Relaxed structures from a DFT study of these cases:
- an inhibitor layer of trichloro(propyl)silane (bound by Si(nPr)Cl3 → SiC3H7* + 3 Cl*) on bare Mo(110)
- a full inhibitor layer of trichloro(propyl)silane (bound by Si(nPr)Cl3 → SiC3H7* + 3 Cl*) on bare Mo(110)

They can include metastable forms and reference structures, such as a clean host or a free molecule. Learned potentials proposed many of the starting structures, and made any amorphous part.

A slab (C6Cl6H14Mo88Si2), relaxed in r2SCAN+rVV10 with the first 44 atoms held:
116
Lattice="12.9631 0 0 -6.1003 11.8623 0 0 0 25" pbc="T T F"
Mo 6.482 0 6
Mo 9.15 0.539 6
Mo 11.819 1.078 6
Mo 1.525 1.618 6
Mo 4.194 2.157 6
Mo 6.863 2.696 6
Mo 9.532 3.235 6
Mo -0.762 3.774 6
Mo 1.906 4.314 6
Mo 4.575 4.853 6
Mo 7.244 5.392 6
Mo -3.05 5.931 6
Mo -0.381 6.47 6
Mo 2.288 7.01 6
Mo 4.957 7.549 6
Mo 7.625 8.088 6
Mo -2.669 8.627 6
Mo 0 9.166 6
Mo 2.669 9.706 6
Mo 5.338 10.245 6
Mo -4.957 10.784 6
Mo -2.288 11.323 6
Mo 0 0 8.223
Mo 2.669 0.539 8.223
Mo 5.338 1.078 8.223
Mo 8.007 1.618 8.223
Mo 10.676 2.157 8.223
Mo 0.381 2.696 8.223
Mo 3.05 3.235 8.223
Mo 5.719 3.774 8.223
Mo 8.388 4.314 8.223
Mo -1.906 4.853 8.223
Mo 0.763 5.392 8.223
Mo 3.431 5.931 8.223
Mo 6.1 6.47 8.223
Mo 8.769 7.01 8.223
Mo -1.525 7.549 8.223
Mo 1.144 8.088 8.223
Mo 3.813 8.627 8.223
Mo 6.482 9.166 8.223
Mo -3.813 9.706 8.223
Mo -1.144 10.245 8.223
Mo 1.525 10.784 8.223
Mo 4.194 11.323 8.223
Mo 9.168 0.5 10.433
Mo 11.827 1.083 10.432
Mo 9.548 3.24 10.448
Mo 4.575 4.857 10.381
Mo 7.255 5.392 10.441
Mo 9.892 5.935 10.442
Mo -0.391 6.443 10.43
Mo -2.672 8.636 10.441
Mo -0.021 9.202 10.444
Mo -4.977 10.8 10.397
Mo 1.54 1.612 10.452
Mo 4.192 2.166 10.486
Mo 6.865 2.684 10.453
Mo -0.754 3.778 10.466
Mo 1.896 4.309 10.455
Mo 2.281 7.021 10.457
Mo 4.965 7.543 10.488
Mo 7.622 8.093 10.472
Mo 2.675 9.707 10.478
Mo 5.322 10.216 10.494
Mo -2.273 11.34 10.526
Mo 0.369 11.853 10.489
Mo 8.069 1.649 12.543
Mo 1.089 8.045 12.537
Mo -0.003 0.014 12.585
Mo 2.571 0.476 12.607
Mo 10.631 2.138 12.609
Mo 0.318 2.683 12.58
Mo 3.123 3.221 12.621
Mo 5.721 3.874 12.559
Mo -1.927 4.839 12.621
Mo 3.429 5.836 12.569
Mo 6.043 6.49 12.64
Mo 8.76 6.953 12.557
Mo -1.535 7.518 12.583
Mo 6.58 9.239 12.606
Mo -3.845 9.73 12.634
Mo -1.15 10.199 12.647
Mo 4.249 11.402 12.59
Mo 8.399 4.316 12.679
Mo 0.807 5.423 12.721
Mo 1.52 10.773 12.673
Mo 5.448 1.19 12.895
Mo 3.688 8.528 12.899
Si 6.983 2.85 14.416
Si 2.201 6.906 14.433
Cl -2.495 8.824 14.537
Cl 3.469 1.641 14.584
Cl -0.384 4.169 14.557
Cl 5.677 8.079 14.581
Cl 3.248 10.42 14.591
Cl -0.106 11.239 14.63
H -0.192 7.126 16.192
H 0.616 8.674 16.208
H 8.244 0.864 16.253
H 9.24 2.296 16.31
C 7.121 2.707 16.295
C 1.957 6.983 16.303
C 8.323 1.854 16.714
H 6.189 2.27 16.671
H 7.194 3.715 16.719
H 1.981 5.963 16.703
H 2.804 7.519 16.745
C 0.635 7.674 16.656
C 8.441 1.709 18.227
C 0.408 7.778 18.159
H -0.536 8.279 18.379
H 9.297 1.088 18.497
H 7.544 1.246 18.646
H 0.379 6.788 18.619
H 1.21 8.344 18.638
H 8.569 2.684 18.703
